Relaxed structures from a DFT study of the reaction H(g) + F* → HF(g) (abstraction by a radical) at a surface Si atom on F-covered Si(111)

They can include metastable forms and reference structures, such as a clean host or a free molecule. Learned potentials proposed many of the starting structures, and made any amorphous part.

A slab (F9H9Si72), relaxed in r2SCAN+rVV10 with the first 27 atoms held:
90
Lattice="11.5311 0 0 -5.7655 9.9862 0 0 0 25" pbc="T T F"
H 0 0 6
H 3.844 0 6
H 7.687 0 6
H -1.922 3.329 6
H 1.922 3.329 6
H 5.765 3.329 6
H -3.844 6.657 6
H 0 6.657 6
H 3.844 6.657 6
Si 0 0 7.49
Si 3.844 0 7.49
Si 7.687 0 7.49
Si -1.922 3.329 7.49
Si 1.922 3.329 7.49
Si 5.765 3.329 7.49
Si -3.844 6.657 7.49
Si 0 6.657 7.49
Si 3.844 6.657 7.49
Si 0 2.219 8.275
Si 3.844 2.219 8.275
Si 7.687 2.219 8.275
Si -1.922 5.548 8.275
Si 1.922 5.548 8.275
Si 5.766 5.548 8.275
Si -3.844 8.877 8.275
Si 0 8.877 8.275
Si 3.844 8.877 8.275
Si 0.001 2.219 10.624
Si 3.844 2.219 10.624
Si 7.688 2.219 10.624
Si -1.921 5.547 10.624
Si 1.922 5.548 10.624
Si 5.766 5.548 10.624
Si -3.843 8.876 10.624
Si 0 8.876 10.624
Si 3.844 8.876 10.624
Si 1.923 1.109 11.409
Si 5.767 1.109 11.409
Si 9.61 1.109 11.409
Si 0.001 4.438 11.409
Si 3.845 4.438 11.409
Si 7.688 4.438 11.409
Si -1.921 7.766 11.409
Si 1.923 7.766 11.409
Si 5.767 7.767 11.409
Si 1.924 1.109 13.762
Si 5.767 1.108 13.761
Si 9.611 1.108 13.762
Si 0.002 4.437 13.762
Si 3.845 4.437 13.761
Si 7.689 4.437 13.762
Si -1.92 7.765 13.762
Si 1.923 7.766 13.762
Si 5.767 7.766 13.761
Si -1.92 3.327 14.546
Si 1.924 3.328 14.547
Si 5.767 3.327 14.546
Si -3.842 6.656 14.547
Si 0.002 6.656 14.547
Si 3.846 6.656 14.547
Si -5.763 9.985 14.546
Si -1.92 9.985 14.546
Si 1.924 9.985 14.547
Si -1.92 3.327 16.902
Si 1.923 3.327 16.903
Si 5.768 3.327 16.902
Si -3.842 6.656 16.903
Si 0.001 6.655 16.903
Si 3.845 6.655 16.902
Si -5.764 9.984 16.902
Si -1.92 9.984 16.902
Si 1.924 9.984 16.904
Si 0.002 2.217 17.66
Si 3.847 2.217 17.659
Si 7.69 2.217 17.66
Si -1.92 5.545 17.66
Si 1.924 5.546 17.66
Si 5.768 5.546 17.661
Si -3.841 8.875 17.66
Si 0.002 8.874 17.66
Si 3.847 8.874 17.661
F 0.001 2.216 19.263
F 3.847 2.216 19.262
F 7.69 2.218 19.263
F -1.917 5.544 19.263
F 1.923 5.546 19.263
F 5.768 5.544 19.263
F -3.84 8.876 19.263
F 0.001 8.874 19.263
F 3.847 8.874 19.263

A slab (F8H9Si72, net moment 1 μB), relaxed in r2SCAN+rVV10 with the first 27 atoms held:
89
Lattice="11.5311 0 0 -5.7655 9.9862 0 0 0 25" pbc="T T F"
H 0 0 6
H 3.844 0 6
H 7.687 0 6
H -1.922 3.329 6
H 1.922 3.329 6
H 5.765 3.329 6
H -3.844 6.657 6
H 0 6.657 6
H 3.844 6.657 6
Si 0 0 7.49
Si 3.844 0 7.49
Si 7.687 0 7.49
Si -1.922 3.329 7.49
Si 1.922 3.329 7.49
Si 5.765 3.329 7.49
Si -3.844 6.657 7.49
Si 0 6.657 7.49
Si 3.844 6.657 7.49
Si 0 2.219 8.275
Si 3.844 2.219 8.275
Si 7.687 2.219 8.275
Si -1.922 5.548 8.275
Si 1.922 5.548 8.275
Si 5.766 5.548 8.275
Si -3.844 8.877 8.275
Si 0 8.877 8.275
Si 3.844 8.877 8.275
Si 0 2.22 10.624
Si 3.844 2.22 10.624
Si 7.688 2.219 10.624
Si -1.921 5.547 10.624
Si 1.922 5.548 10.625
Si 5.765 5.547 10.624
Si -3.843 8.876 10.62
Si 0.001 8.876 10.624
Si 3.843 8.876 10.624
Si 1.923 1.108 11.405
Si 5.767 1.109 11.409
Si 9.61 1.109 11.409
Si 0.002 4.438 11.414
Si 3.844 4.438 11.414
Si 7.688 4.438 11.409
Si -1.922 7.767 11.405
Si 1.923 7.765 11.414
Si 5.768 7.767 11.405
Si 1.923 1.107 13.756
Si 5.767 1.109 13.762
Si 9.611 1.109 13.762
Si 0.004 4.439 13.769
Si 3.843 4.439 13.769
Si 7.689 4.437 13.762
Si -1.922 7.767 13.756
Si 1.923 7.763 13.769
Si 5.769 7.767 13.756
Si -1.919 3.328 14.546
Si 5.767 3.328 14.546
Si -3.842 6.658 14.543
Si -5.762 9.985 14.543
Si -1.921 9.985 14.542
Si 1.924 9.985 14.546
Si 1.924 3.32 14.551
Si -0.004 6.66 14.551
Si 3.852 6.66 14.551
Si 7.689 0 16.902
Si -1.92 3.327 16.902
Si 1.924 3.329 16.912
Si 5.768 3.327 16.902
Si -3.842 6.657 16.899
Si 0.002 6.656 16.912
Si 3.844 6.655 16.912
Si -5.763 9.985 16.899
Si -1.921 9.985 16.899
Si 1.924 5.546 17.61
Si 0.001 2.217 17.661
Si 3.848 2.218 17.661
Si 7.69 2.218 17.661
Si -1.921 5.545 17.661
Si 5.769 5.545 17.661
Si -3.841 8.875 17.658
Si 0.003 8.877 17.661
Si 3.846 8.876 17.662
F -0.003 2.216 19.265
F 3.853 2.215 19.265
F 7.691 2.218 19.264
F -1.924 5.542 19.265
F 5.774 5.542 19.265
F -3.84 8.875 19.261
F 0.004 8.882 19.265
F 3.846 8.881 19.265
